Relaxed crystal structures

Ti2PSe2 (R-3m), relaxed in r2SCAN+rVV10:
{"group": "R-3m", "cell": {"a": 3.515, "c": 26.844}, "sites": [["Ti", "6c", 0, 0, 0.3861], ["P", "3a", 0, 0, 0], ["Se", "6c", 0, 0, 0.2227]]}

AsP (Cmc21), relaxed in r2SCAN+rVV10:
{"group": "Cmc2_1", "cell": {"a": 3.488, "b": 10.919, "c": 4.539}, "sites": [["As", "4a", 0, 0.3578, 0.07], ["P", "4a", 0, 0.1502, 0.9176]]}

GeP2S (Pmn21), relaxed in r2SCAN+rVV10:
{"group": "Pmn2_1", "cell": {"a": 3.377, "b": 11.008, "c": 4.57}, "sites": [["P", "2a", 0, 0.0957, 0.089], ["P", "2a", 0, 0.9054, 0.9102], ["Ge", "2a", 0, 0.3805, 0.5807], ["S", "2a", 0, 0.5935, 0.7206]]}

Ge4AsPS4 (C2/m), relaxed in r2SCAN+rVV10:
{"group": "C2/m", "cell": {"a": 54.26, "b": 3.557, "c": 4.481, "beta": 95.79}, "sites": [["As", "4i", 0.022, 0, 0.112], ["P", "4i", 0.5198, 0, 0.4597], ["Ge", "4i", 0.0786, 0, 0.6652], ["S", "4i", 0.5838, 0, 0.3108], ["S", "4i", 0.1221, 0, 0.856], ["Ge", "4i", 0.6273, 0, 0.2213], ["Ge", "4i", 0.1763, 0, 0.544], ["S", "4i", 0.6818, 0, 0.9079], ["S", "4i", 0.22, 0, 0.4544], ["Ge", "4i", 0.7256, 0, 0.1039]]}

SiPS (Cmm2), relaxed in r2SCAN+rVV10:
{"group": "Cmm2", "cell": {"a": 7.094, "b": 6.394, "c": 5.706}, "sites": [["Si", "4c", 0.25, 0.25, 0.5], ["P", "4e", 0, 0.1766, 0.7466], ["S", "4d", 0.2745, 0, 0.2583]]}

TlP6I (C2), relaxed in r2SCAN+rVV10:
{"group": "C2", "cell": {"a": 19.269, "b": 4.524, "c": 9.877, "beta": 108.55}, "sites": [["Tl", "4c", 0.0336, 0, 0.2705], ["P", "4c", 0.1894, 0.2479, 0.8796], ["P", "4c", 0.1922, 0.2467, 0.2131], ["P", "4c", 0.192, 0.2501, 0.5478], ["P", "4c", 0.192, 0.5769, 0.7152], ["P", "4c", 0.1931, 0.5728, 0.3804], ["P", "4c", 0.1944, 0.5766, 0.0486], ["I", "2a", 0, 0.5137, 0], ["I", "2b", 0, 0.5124, 0.5]]}

TlP6Cl (Pc), relaxed in LDA:
{"group": "Pn", "cell": {"a": 9.919, "b": 8.065, "c": 4.232, "beta": 90.03}, "sites": [["P", "2a", 0, 0.1304, 0.085], ["P", "2a", 0.3348, 0.1344, 0.078], ["P", "2a", 0.6685, 0.1345, 0.0849], ["P", "2a", 0.1682, 0.1311, 0.43], ["P", "2a", 0.5006, 0.1337, 0.4305], ["P", "2a", 0.8348, 0.1318, 0.4375], ["Tl", "2a", 0.0171, 0.4801, 0.5854], ["Cl", "2a", 0.2084, 0.4999, 0.0765]]}

TlP6Br (Pc), relaxed in LDA:
{"group": "Pn", "cell": {"a": 9.893, "b": 8.656, "c": 4.261, "beta": 90.01}, "sites": [["P", "2a", 0, 0.1154, 0.083], ["P", "2a", 0.3341, 0.1312, 0.0786], ["P", "2a", 0.6701, 0.1279, 0.0802], ["P", "2a", 0.1674, 0.1196, 0.4274], ["P", "2a", 0.502, 0.1303, 0.4243], ["P", "2a", 0.8349, 0.1168, 0.433], ["Tl", "2a", 0.0095, 0.4203, 0.6383], ["Br", "2a", 0.2026, 0.513, 0.1229]]}

TlP6Cl (Pc), relaxed in r2SCAN+rVV10:
{"group": "Pn", "cell": {"a": 9.916, "b": 8.441, "c": 4.502, "beta": 89.97}, "sites": [["P", "2a", 0, 0.1236, 0.088], ["P", "2a", 0.3345, 0.126, 0.0865], ["P", "2a", 0.6675, 0.1265, 0.0897], ["P", "2a", 0.1673, 0.1242, 0.414], ["P", "2a", 0.5001, 0.1254, 0.4157], ["P", "2a", 0.8344, 0.1241, 0.4172], ["Tl", "2a", 0.0059, 0.4844, 0.5661], ["Cl", "2a", 0.1929, 0.5013, 0.061]]}

TlP6Cl (Cc), relaxed in r2SCAN:
{"group": "Cc", "cell": {"a": 17.823, "b": 4.495, "c": 9.856, "beta": 104.76}, "sites": [["Tl", "4a", 0, 0.0062, 0], ["P", "4a", 0.1881, 0.3354, 0.5869], ["P", "4a", 0.1883, 0.337, 0.9204], ["P", "4a", 0.189, 0.335, 0.2533], ["P", "4a", 0.3108, 0.1636, 0.6432], ["P", "4a", 0.3108, 0.1647, 0.9762], ["P", "4a", 0.3118, 0.1642, 0.3107], ["Cl", "4a", 0.4997, 0.0112, 0.2123]]}

TlP6Cl (P1), relaxed in r2SCAN:
{"group": "P1", "cell": {"a": 9.89, "b": 5.679, "c": 9.127, "alpha": 108.22, "beta": 78.36, "gamma": 125.89}, "sites": [["P", "1a", 0.1087, 0.3972, 0.1233], ["P", "1a", 0.4407, 0.3936, 0.1225], ["P", "1a", 0.7739, 0.3965, 0.1206], ["P", "1a", 0.383, 0.7181, 0.1242], ["P", "1a", 0.7149, 0.7189, 0.1261], ["P", "1a", 0.0485, 0.7171, 0.1243], ["P", "1a", 0.0542, 0.1007, 0.8814], ["P", "1a", 0.3894, 0.1018, 0.8797], ["P", "1a", 0.7216, 0.1013, 0.8795], ["P", "1a", 0.4473, 0.7793, 0.8816], ["P", "1a", 0.7796, 0.7831, 0.8848], ["P", "1a", 0.1148, 0.7825, 0.8822], ["Tl", "1a", 1.0357, 0.2559, 0.5195], ["Tl", "1a", 0.5434, 0.3145, 0.5021], ["Cl", "1a", 0.4002, 0.6924, 0.5015], ["Cl", "1a", 0.9085, 0.5977, 0.4977]]}
